Relaxed structures: Fd-3m Si(100) on Pnnm RuP2(101)

5 cells of Si(100) on 2 of RuP2(101), with [031] along [11-1]; the film is strained by −3.0% and −3.4% in the plane and +2.8% along its normal. The learned potential PET-MAD placed the film on the substrate, for up to three pairs of terminations. DFT then relaxed up to 6 Å on each side of the interface, with the rest of the substrate held and the rest of the film rigid, and the same atoms of each slab alone.

The interface (H10P72Ru36Si85), relaxed in r2SCAN+rVV10:
203
Lattice="5.8654 5.8914 0 -5.8654 5.8914 0 0 0 60.48" pbc="T T F"
P -1.045 3.719 7.22
P -3.979 5.123 7.215
P 1.887 5.123 7.215
P -1.045 9.611 7.22
Ru 2.664 3.01 7.625
Ru -0.266 5.83 7.623
Ru 5.599 5.83 7.623
Ru 2.664 8.901 7.625
P 0.466 2.193 7.732
P -2.465 6.647 7.73
P 3.4 6.647 7.73
P 0.467 8.085 7.732
P -2.476 3.682 9.624
P 3.39 3.682 9.624
P 0.46 5.158 9.624
P 0.459 11.049 9.624
Ru 1.174 2.941 10.05
Ru -1.756 5.899 10.049
Ru 4.109 5.899 10.049
Ru 1.174 8.832 10.05
P -1.023 2.196 10.424
P -3.952 6.642 10.423
P 1.914 6.642 10.423
P -1.023 8.088 10.424
P 1.951 3.69 12.121
P -0.981 5.147 12.121
P 4.884 5.147 12.121
P 1.951 9.581 12.121
Ru -0.261 2.946 12.529
Ru -3.193 5.891 12.529
Ru 2.672 5.891 12.529
Ru -0.261 8.837 12.529
P 0.46 0.744 12.936
P 0.46 6.636 12.936
P -2.473 8.093 12.936
P 3.392 8.093 12.936
P 0.528 3.69 14.635
P -2.404 5.147 14.635
P 3.461 5.147 14.635
P 0.528 9.581 14.635
Ru -1.684 2.946 15.043
Ru -4.616 5.891 15.043
Ru 1.249 5.891 15.043
Ru -1.684 8.837 15.043
P 1.97 2.202 15.451
P -0.963 6.636 15.451
P 4.902 6.636 15.451
P 1.969 8.093 15.451
P -0.894 3.69 17.149
P -3.827 5.147 17.149
P 2.038 5.147 17.149
P -0.894 9.581 17.149
Ru 2.759 2.946 17.557
Ru -0.174 5.891 17.557
Ru 5.692 5.891 17.557
Ru 2.759 8.837 17.557
P 0.547 2.201 17.965
P -2.386 6.636 17.965
P 3.479 6.636 17.965
P 0.547 8.093 17.965
P -2.317 3.69 19.664
P 3.548 3.69 19.664
P 0.615 5.147 19.664
P 0.615 11.039 19.664
Ru 1.336 2.946 20.071
Ru -1.597 5.891 20.071
Ru 4.269 5.891 20.071
Ru 1.336 8.837 20.071
P -0.876 2.202 20.479
P -3.809 6.636 20.479
P 2.056 6.636 20.479
P -0.876 8.093 20.479
P 2.125 3.69 22.178
P -0.807 5.147 22.178
P 5.058 5.147 22.178
P 2.125 9.581 22.178
Ru -0.087 2.946 22.585
Ru -3.02 5.891 22.585
Ru 2.846 5.891 22.585
Ru -0.087 8.837 22.585
P 0.634 0.744 22.993
P 0.634 6.636 22.993
P -2.299 8.093 22.993
P 3.566 8.093 22.993
P 0.69 3.693 24.688
P -2.223 5.136 24.705
P 3.65 5.152 24.676
P 0.705 9.584 24.677
Ru -1.489 2.936 25.101
Ru -4.437 5.884 25.109
Ru 1.405 5.891 25.082
Ru -1.505 8.854 25.069
P 2.156 2.202 25.466
P -0.756 6.628 25.537
P 2.132 8.09 25.487
P 5.102 6.627 25.552
P 2.236 5.108 27.145
P -0.742 9.553 27.171
P -0.794 3.693 27.291
P -3.67 5.081 27.258
Ru -2.93 8.815 27.475
Ru 2.928 8.797 27.53
Ru -5.828 5.858 27.704
Ru -0.033 5.902 27.703
P 0.775 2.257 27.917
P -2.214 6.652 27.9
P 3.602 6.615 28.082
P 0.671 8.197 28.115
Si 2.205 5.426 29.495
Si 0.013 10.031 29.566
Si 0.715 1.146 29.801
Si -2.405 3.36 29.8
Si -1.561 5.583 29.84
Si 3.901 4.394 30.821
Si 0.45 5.748 31.031
Si -0.884 2.172 31.102
Si -3.179 6.81 31.053
Si 1.594 9.402 31.155
Si -2.555 8.635 32.347
Si -0.118 3.925 32.432
Si 4.361 6.215 32.353
Si 0.942 7.55 32.405
Si -3.73 5.179 32.599
Si 1.604 3.335 33.829
Si -1.908 4.522 33.839
Si -5.588 5.735 33.831
Si 2.679 6.877 33.81
Si -0.824 8.069 33.805
Si 0.95 1.585 35.211
Si -2.569 2.763 35.211
Si 2.124 5.12 35.211
Si -1.396 6.298 35.211
Si -0.223 9.833 35.211
Si -0.809 2.174 36.609
Si 3.883 4.531 36.609
Si 0.364 5.709 36.609
Si -3.155 6.887 36.609
Si 1.537 9.244 36.609
Si -0.223 3.942 38.003
Si -3.742 5.12 38.003
Si 4.47 6.298 38.003
Si 0.951 7.476 38.003
Si -2.569 8.655 38.003
Si 1.537 3.352 39.401
Si -1.982 4.531 39.401
Si -5.502 5.709 39.401
Si 2.71 6.887 39.401
Si -0.809 8.066 39.401
Si 0.95 1.585 40.796
Si -2.569 2.763 40.796
Si 2.124 5.12 40.796
Si -1.396 6.298 40.796
Si -0.223 9.833 40.796
Si -0.809 2.174 42.193
Si 3.883 4.531 42.193
Si 0.364 5.709 42.193
Si -3.155 6.887 42.193
Si 1.537 9.244 42.193
Si -0.223 3.942 43.588
Si -3.742 5.12 43.588
Si 4.47 6.298 43.588
Si 0.951 7.476 43.588
Si -2.569 8.655 43.588
Si 1.537 3.352 44.986
Si -1.982 4.531 44.986
Si -5.502 5.709 44.986
Si 2.71 6.887 44.986
Si -0.809 8.066 44.986
Si 0.95 1.585 46.38
Si -2.569 2.763 46.38
Si 2.124 5.12 46.38
Si -1.396 6.298 46.38
Si -0.223 9.833 46.38
Si -0.808 2.176 47.773
Si 3.884 4.532 47.773
Si 0.365 5.711 47.773
Si -3.154 6.889 47.773
Si 1.538 9.245 47.773
Si -0.192 3.934 49.163
Si -3.711 5.112 49.163
Si 4.5 6.29 49.163
Si 0.981 7.469 49.163
Si -2.538 8.647 49.163
Si 1.571 3.346 50.555
Si -1.948 4.525 50.555
Si -5.467 5.703 50.555
Si 2.744 6.881 50.555
Si -0.775 8.06 50.555
Si 0.667 1.685 51.881
Si 1.84 5.22 51.881
Si -1.679 6.398 51.881
Si 3.013 8.754 51.881
Si -0.506 9.933 51.881
H -0.733 2.151 52.058
H 3.959 4.507 52.058
H 0.44 5.686 52.058
H -3.08 6.864 52.058
H 1.613 9.22 52.058
H 1.141 1.53 53.279
H -2.378 2.708 53.279
H 2.314 5.065 53.279
H -1.205 6.243 53.279
H -0.032 9.778 53.279

The strained slab of Fd-3m Si(100) alone (H10Si85), relaxed in r2SCAN+rVV10:
95
Lattice="5.8654 5.8914 0 -5.8654 5.8914 0 0 0 38.4" pbc="T T F"
Si 0.931 1.047 7.38
Si 2.486 5.736 7.367
Si -2.257 3.042 7.468
Si -1.538 5.2 8.073
Si 0.24 10.74 8.136
Si 3.911 4.561 8.833
Si 0.651 5.502 8.833
Si -0.616 2.077 8.87
Si -3.11 6.728 8.851
Si 1.795 9.21 8.92
Si 1.077 7.389 10.204
Si -2.392 8.554 10.168
Si 0.058 3.779 10.312
Si 4.577 6.283 10.322
Si -3.552 5.036 10.426
Si -0.662 7.977 11.639
Si 1.795 3.227 11.703
Si -1.733 4.405 11.7
Si -5.378 5.637 11.711
Si 2.8 6.809 11.689
Si 1.121 1.488 13.077
Si -2.398 2.667 13.077
Si 2.294 5.023 13.077
Si -1.225 6.202 13.077
Si -0.052 9.736 13.077
Si -0.639 2.078 14.475
Si 4.054 4.434 14.475
Si 0.534 5.612 14.475
Si -2.985 6.791 14.475
Si 1.707 9.147 14.475
Si -0.052 3.845 15.869
Si -3.571 5.023 15.869
Si 4.64 6.202 15.869
Si 1.121 7.38 15.869
Si -2.398 8.558 15.869
Si 1.708 3.256 17.267
Si -1.812 4.434 17.267
Si -5.331 5.612 17.267
Si 2.881 6.791 17.267
Si -0.639 7.969 17.267
Si 1.121 1.488 18.662
Si -2.398 2.667 18.662
Si 2.294 5.023 18.662
Si -1.225 6.202 18.662
Si -0.052 9.736 18.662
Si -0.639 2.078 20.06
Si 4.054 4.434 20.06
Si 0.534 5.612 20.06
Si -2.985 6.791 20.06
Si 1.707 9.147 20.06
Si -0.052 3.845 21.454
Si -3.571 5.023 21.454
Si 4.64 6.202 21.454
Si 1.121 7.38 21.454
Si -2.398 8.558 21.454
Si 1.708 3.256 22.852
Si -1.812 4.434 22.852
Si -5.331 5.612 22.852
Si 2.881 6.791 22.852
Si -0.639 7.969 22.852
Si 1.121 1.488 24.247
Si -2.398 2.667 24.247
Si 2.294 5.023 24.247
Si -1.225 6.202 24.247
Si -0.052 9.736 24.247
Si -0.638 2.079 25.639
Si 4.055 4.436 25.639
Si 0.535 5.614 25.639
Si -2.984 6.792 25.639
Si 1.709 9.149 25.639
Si -0.021 3.837 27.03
Si -3.541 5.016 27.03
Si 4.671 6.194 27.03
Si 1.152 7.372 27.03
Si -2.368 8.55 27.03
Si 1.742 3.25 28.421
Si -1.778 4.428 28.421
Si -5.297 5.607 28.421
Si 2.915 6.785 28.421
Si -0.605 7.963 28.421
Si 0.837 1.588 29.747
Si -2.682 2.767 29.747
Si 2.01 5.123 29.747
Si -1.509 6.301 29.747
Si -0.336 9.836 29.747
H -0.563 2.054 29.924
H 4.129 4.411 29.924
H 0.61 5.589 29.924
H -2.909 6.767 29.924
H 1.783 9.124 29.924
H 1.311 1.433 31.145
H -2.208 2.612 31.145
H 2.484 4.968 31.145
H -1.035 6.146 31.145
H 0.138 9.681 31.145
